Relaxed structures from a DFT study of atomic O adsorbed on fluorinated monoclinic HfO2(-111), with 18.3 F per nm²

They can include metastable forms and reference structures, such as a clean host or a free molecule. Learned potentials proposed many of the starting structures, and made any amorphous part.

A slab (F48Hf36O49), relaxed in r2SCAN+rVV10 with the first 48 atoms held:
133
Lattice="11.8704 0 0 -4.9449 11.0328 0 0 0 28" pbc="T T F"
F 9.338 1.95 5.002
F 3.736 5.632 5
F -1.868 9.308 5
F 6.496 1.331 5.55
F 0.893 5.012 5.549
F 7.156 8.689 5.55
F 2.478 2.905 5.79
F 8.741 6.584 5.793
F 3.136 10.257 5.793
F -0.059 2.375 5.91
F 6.208 6.051 5.912
F 0.603 9.726 5.913
F 7.902 3.656 6.112
F 2.297 7.333 6.113
F -3.308 11.009 6.113
F 10.588 0.273 6.436
F 4.982 3.952 6.436
F -0.624 7.63 6.437
O 4.238 0.622 6.831
Hf 9.644 2.478 6.787
O -1.368 4.301 6.831
Hf 4.039 6.155 6.787
O 4.898 7.978 6.832
Hf -1.566 9.832 6.787
Hf 6.326 0.195 7.047
Hf 0.721 3.875 7.045
Hf 6.986 7.552 7.046
Hf 3.796 2.488 7.232
Hf -1.809 6.166 7.234
Hf 4.457 9.844 7.234
F 8.348 0.873 7.5
F 2.743 4.551 7.499
F -2.862 8.229 7.502
Hf 0.484 0.349 7.714
Hf 6.749 4.027 7.713
Hf 1.143 7.705 7.713
F 1.806 2.053 7.871
O 5.873 2.157 7.941
F 8.072 5.729 7.873
O 0.267 5.835 7.941
F 2.467 9.407 7.875
O 6.533 9.512 7.942
O -0.677 2.062 8.205
O 5.588 5.74 8.205
O -0.017 9.419 8.206
O 8.494 3.226 8.455
O 2.889 6.904 8.455
O -2.716 10.583 8.455
O 3.799 2.917 9.159
O -1.794 6.597 9.169
O 4.471 10.28 9.178
O 6.582 0.143 9.433
O 0.999 3.873 9.463
O 7.255 7.571 9.488
O 0.22 0.252 9.812
O 6.46 3.946 9.806
O 0.875 7.612 9.816
Hf 5.51 1.968 10.072
Hf -0.108 5.635 10.079
Hf 6.166 9.345 10.114
O 4.22 0.411 10.294
Hf -0.303 2.301 10.287
O -1.38 4.076 10.262
Hf 5.974 5.995 10.29
O 4.867 7.802 10.281
Hf 0.387 9.655 10.307
O 9.64 1.672 10.51
Hf 8.512 3.451 10.524
O 4.02 5.378 10.53
Hf 2.919 7.167 10.519
Hf -2.662 10.824 10.512
O -1.557 9.039 10.567
Hf 8.328 0.142 10.675
Hf 2.742 3.824 10.687
Hf -2.874 7.478 10.718
O 1.745 1.862 11.006
O 8.011 5.529 10.976
O 7.254 1.875 11.143
O 2.408 9.203 11.071
O 1.626 5.574 11.324
O -3.938 9.276 11.321
O 4.415 2.885 11.61
O -1.201 6.495 11.62
O 5.111 10.291 11.69
O 6.003 6.238 12.341
O -0.345 2.389 12.395
O 0.472 10.01 12.408
O 9.009 3.81 12.577
O 3.322 7.355 12.603
O 2.707 0.091 12.659
O 2.376 3.638 12.856
O -3.259 7.285 12.854
F 0.779 7.402 12.85
O 3.201 10.83 12.919
F 0.286 0.001 13.001
F 6.393 3.781 13.01
Hf 1.52 1.787 13.089
Hf 7.752 5.379 13.088
Hf 2.12 8.983 13.246
F -0.123 4.82 13.306
F 5.499 1.431 13.381
F 6.281 8.582 13.359
Hf 4.446 3.332 13.535
Hf -1.204 6.901 13.545
O -1.534 8.828 13.74
Hf 5.236 10.686 13.657
Hf 1.877 5.588 13.751
Hf -3.563 9.235 13.785
Hf 10.35 3.16 13.988
O 3.964 5.207 14.008
Hf 4.907 6.99 13.988
Hf -0.628 10.674 13.987
O 2.384 10.921 14.113
O 9.441 1.38 14.347
F 4.108 9.104 14.346
F 3.278 1.859 14.429
F -2.427 5.533 14.429
F 0.364 2.061 14.704
F 6.643 5.894 14.697
F 2.481 7.299 14.79
F 0.706 9.201 14.773
F 8.119 3.474 14.924
F 0.145 6.49 14.969
Hf 7.185 1.715 15.097
F 6.587 10.217 15.083
F -2.526 10.594 15.06
F 5.604 3.047 15.287
F 1.763 4.469 15.268
F 8.215 8.113 15.305
F 5.415 0.511 15.571
F -1.19 3.779 15.745
F 4.99 7.305 15.857
F 7.693 1.324 16.831

A slab (F48Hf36O49), relaxed in r2SCAN+rVV10 with the first 48 atoms held:
133
Lattice="11.8704 0 0 -4.9449 11.0328 0 0 0 28" pbc="T T F"
F 9.338 1.95 5.002
F 3.736 5.632 5
F -1.868 9.308 5
F 6.496 1.331 5.55
F 0.893 5.012 5.549
F 7.156 8.689 5.55
F 2.478 2.905 5.79
F 8.741 6.584 5.793
F 3.136 10.257 5.793
F -0.059 2.375 5.91
F 6.208 6.051 5.912
F 0.603 9.726 5.913
F 7.902 3.656 6.112
F 2.297 7.333 6.113
F -3.308 11.009 6.113
F 10.588 0.273 6.436
F 4.982 3.952 6.436
F -0.624 7.63 6.437
O 4.238 0.622 6.831
Hf 9.644 2.478 6.787
O -1.368 4.301 6.831
Hf 4.039 6.155 6.787
O 4.898 7.978 6.832
Hf -1.566 9.832 6.787
Hf 6.326 0.195 7.047
Hf 0.721 3.875 7.045
Hf 6.986 7.552 7.046
Hf 3.796 2.488 7.232
Hf -1.809 6.166 7.234
Hf 4.457 9.844 7.234
F 8.348 0.873 7.5
F 2.743 4.551 7.499
F -2.862 8.229 7.502
Hf 0.484 0.349 7.714
Hf 6.749 4.027 7.713
Hf 1.143 7.705 7.713
F 1.806 2.053 7.871
O 5.873 2.157 7.941
F 8.072 5.729 7.873
O 0.267 5.835 7.941
F 2.467 9.407 7.875
O 6.533 9.512 7.942
O -0.677 2.062 8.205
O 5.588 5.74 8.205
O -0.017 9.419 8.206
O 8.494 3.226 8.455
O 2.889 6.904 8.455
O -2.716 10.583 8.455
O 4.476 10.289 9.144
O 3.804 2.904 9.176
O -1.794 6.607 9.204
O 6.58 0.188 9.465
O 0.999 3.89 9.513
O 7.268 7.502 9.471
O 0.21 0.283 9.781
O 6.484 3.929 9.815
O 0.88 7.614 9.818
Hf 5.492 1.963 10.094
Hf -0.121 5.677 10.148
Hf 6.184 9.299 10.052
O 4.879 7.754 10.228
Hf -0.272 2.325 10.316
O -1.405 4.105 10.255
Hf 5.996 5.985 10.272
Hf 0.379 9.657 10.318
O 4.206 0.41 10.371
Hf 8.538 3.457 10.505
O 4.051 5.359 10.548
Hf 2.938 7.141 10.498
Hf -2.713 10.801 10.453
O 9.662 1.676 10.578
O -1.544 9.044 10.564
Hf 8.355 0.122 10.679
Hf 2.744 3.824 10.736
Hf -2.845 7.505 10.801
O 1.79 1.84 11.016
O 8.045 5.513 11.023
O 2.453 9.197 10.985
O -3.927 9.276 11.123
O 7.243 1.875 11.302
O 1.668 5.617 11.336
O 4.434 2.857 11.644
O 5.056 10.142 11.558
O -1.148 6.568 11.753
O -0.18 2.786 12.353
O 6.053 6.324 12.351
O 0.491 9.893 12.385
F 0.084 0.34 12.563
O 8.889 3.614 12.593
O 3.404 7.417 12.625
O 2.785 0.086 12.675
O 3.128 10.984 12.849
O 2.418 3.689 12.9
F 6.446 3.746 12.874
O -3.255 7.28 12.981
Hf 1.495 1.832 13.106
Hf 7.823 5.386 13.081
F 0.924 7.431 13.076
Hf 2.262 9.143 13.077
F 6.369 8.738 13.189
F 5.558 1.229 13.334
Hf 5.28 10.674 13.44
F 0.047 4.987 13.483
Hf 4.489 3.314 13.578
Hf 7.609 1.918 13.706
Hf 2.05 5.65 13.832
Hf -1.132 6.974 13.773
O 9.698 1.479 13.947
O 4.136 5.222 13.915
Hf 5.041 7.041 13.932
O -2.897 10.881 13.946
Hf -1.352 3.314 14.045
O -1.51 8.874 14.056
Hf -0.594 10.626 14.11
F -2.243 5.292 14.217
F 4.162 9.16 14.348
F 3.305 1.877 14.402
F 0.368 2.154 14.717
F 6.596 5.653 14.672
Hf -3.684 8.851 14.651
F 1.171 9.569 14.738
F 8.346 3.379 14.912
F 6.64 10.404 14.927
F 5.813 2.913 15.006
F 3.027 7.082 15.015
F 7.409 0.808 15.23
F 0.267 6.652 15.171
F 1.958 4.528 15.348
F -2.726 7.245 15.416
F 6.396 7.891 15.364
F -1.048 3.818 15.845
F 4.395 0.055 15.932
F -3.185 9.646 16.268

A slab (F48Hf36O49), relaxed in r2SCAN+rVV10 with the first 48 atoms held:
133
Lattice="11.8704 0 0 -4.9449 11.0328 0 0 0 28" pbc="T T F"
F 9.338 1.95 5.002
F 3.736 5.632 5
F -1.868 9.308 5
F 6.496 1.331 5.55
F 0.893 5.012 5.549
F 7.156 8.689 5.55
F 2.478 2.905 5.79
F 8.741 6.584 5.793
F 3.136 10.257 5.793
F -0.059 2.375 5.91
F 6.208 6.051 5.912
F 0.603 9.726 5.913
F 7.902 3.656 6.112
F 2.297 7.333 6.113
F -3.308 11.009 6.113
F 10.588 0.273 6.436
F 4.982 3.952 6.436
F -0.624 7.63 6.437
O 4.238 0.622 6.831
Hf 9.644 2.478 6.787
O -1.368 4.301 6.831
Hf 4.039 6.155 6.787
O 4.898 7.978 6.832
Hf -1.566 9.832 6.787
Hf 6.326 0.195 7.047
Hf 0.721 3.875 7.045
Hf 6.986 7.552 7.046
Hf 3.796 2.488 7.232
Hf -1.809 6.166 7.234
Hf 4.457 9.844 7.234
F 8.348 0.873 7.5
F 2.743 4.551 7.499
F -2.862 8.229 7.502
Hf 0.484 0.349 7.714
Hf 6.749 4.027 7.713
Hf 1.143 7.705 7.713
F 1.806 2.053 7.871
O 5.873 2.157 7.941
F 8.072 5.729 7.873
O 0.267 5.835 7.941
F 2.467 9.407 7.875
O 6.533 9.512 7.942
O -0.677 2.062 8.205
O 5.588 5.74 8.205
O -0.017 9.419 8.206
O 8.494 3.226 8.455
O 2.889 6.904 8.455
O -2.716 10.583 8.455
O 3.809 2.905 9.17
O -1.795 6.593 9.171
O 4.471 10.271 9.17
O 6.596 0.199 9.483
O 0.993 3.879 9.472
O 7.262 7.557 9.478
O 0.209 0.251 9.816
O 6.476 3.928 9.815
O 0.869 7.606 9.815
Hf 5.503 1.971 10.088
Hf -0.103 5.65 10.087
Hf 6.161 9.327 10.088
O 4.216 0.413 10.293
Hf -0.294 2.313 10.293
O -1.395 4.098 10.264
Hf 5.974 5.987 10.297
O 4.872 7.772 10.26
Hf 0.362 9.661 10.316
O 9.629 1.685 10.534
Hf 8.529 3.472 10.511
O 4.028 5.356 10.529
Hf 2.927 7.14 10.505
O -1.582 9.04 10.542
Hf -2.685 10.827 10.517
Hf 8.342 0.134 10.712
Hf 2.735 3.806 10.711
Hf -2.872 7.484 10.716
O 1.755 1.856 10.984
O 8.027 5.529 10.986
O 2.417 9.205 10.98
O 7.241 1.904 11.333
O 1.643 5.573 11.32
O -3.971 9.259 11.333
O 4.429 2.865 11.634
O -1.174 6.546 11.638
O 5.084 10.216 11.636
O -0.27 2.552 12.349
O 6.007 6.22 12.353
O 0.397 9.858 12.409
O 2.637 0.06 12.599
O 8.922 3.731 12.596
O 3.347 7.397 12.586
F 0.155 0.055 12.936
O 2.364 3.619 12.857
F 6.433 3.726 12.937
O -3.246 7.298 12.853
F 0.854 7.372 12.919
O 3.027 10.979 12.851
Hf 1.48 1.758 13.085
Hf 7.764 5.431 13.09
Hf 2.193 9.088 13.071
F 5.478 1.209 13.314
F -0.104 4.892 13.314
F 6.14 8.571 13.306
Hf 4.441 3.285 13.568
Hf -1.153 6.996 13.568
Hf 5.094 10.653 13.571
Hf 7.51 1.9 13.758
Hf 1.909 5.567 13.764
Hf -3.715 9.254 13.759
O 9.597 1.488 13.971
Hf -1.415 3.312 14.031
O 3.998 5.149 13.976
Hf 4.864 6.968 14.033
O -1.651 8.849 13.972
Hf -0.791 10.684 14.072
F 3.242 1.836 14.382
F -2.334 5.52 14.364
F 3.908 9.193 14.385
F 0.329 2.137 14.691
F 6.604 5.797 14.693
O 0.93 9.481 14.665
F 8.293 3.417 14.883
F 2.702 7.082 14.876
F -2.941 10.771 14.894
F 5.765 2.859 15.01
F 0.162 6.555 15.009
F 6.412 10.221 15.012
F 7.35 0.768 15.259
F 1.738 4.438 15.265
F 7.978 8.11 15.25
F -1.12 3.825 15.822
F 5.156 7.497 15.819
F 4.428 0.159 15.868
F 1.366 9.323 16.002
